Relaxed crystal structures

TiPt2Cu (P4/mmm), relaxed in r2SCAN:
{"group": "P4/mmm", "cell": {"a": 3.959, "c": 3.659}, "sites": [["Ti", "1a", 0, 0, 0], ["Cu", "1c", 0.5, 0.5, 0], ["Pt", "2e", 0, 0.5, 0.5]]}

Mg3Pt4Ga (I4/mmm), relaxed in r2SCAN:
{"group": "I4/mmm", "cell": {"a": 4.127, "c": 14.275}, "sites": [["Mg", "2a", 0, 0, 0], ["Mg", "4e", 0, 0, 0.2488], ["Pt", "8g", 0, 0.5, 0.1201], ["Ga", "2b", 0, 0, 0.5]]}

Mg3Pt4Ga (R3), relaxed in r2SCAN:
{"group": "R3", "cell": {"a": 7.177, "c": 8.452}, "sites": [["Pt", "3a", 0, 0, 0.135], ["Pt", "9b", 0.0635, 0.6318, 0.2846], ["Ga", "3a", 0, 0, 0.8333], ["Mg", "9b", 0.267, 0.0398, 0.3794]]}
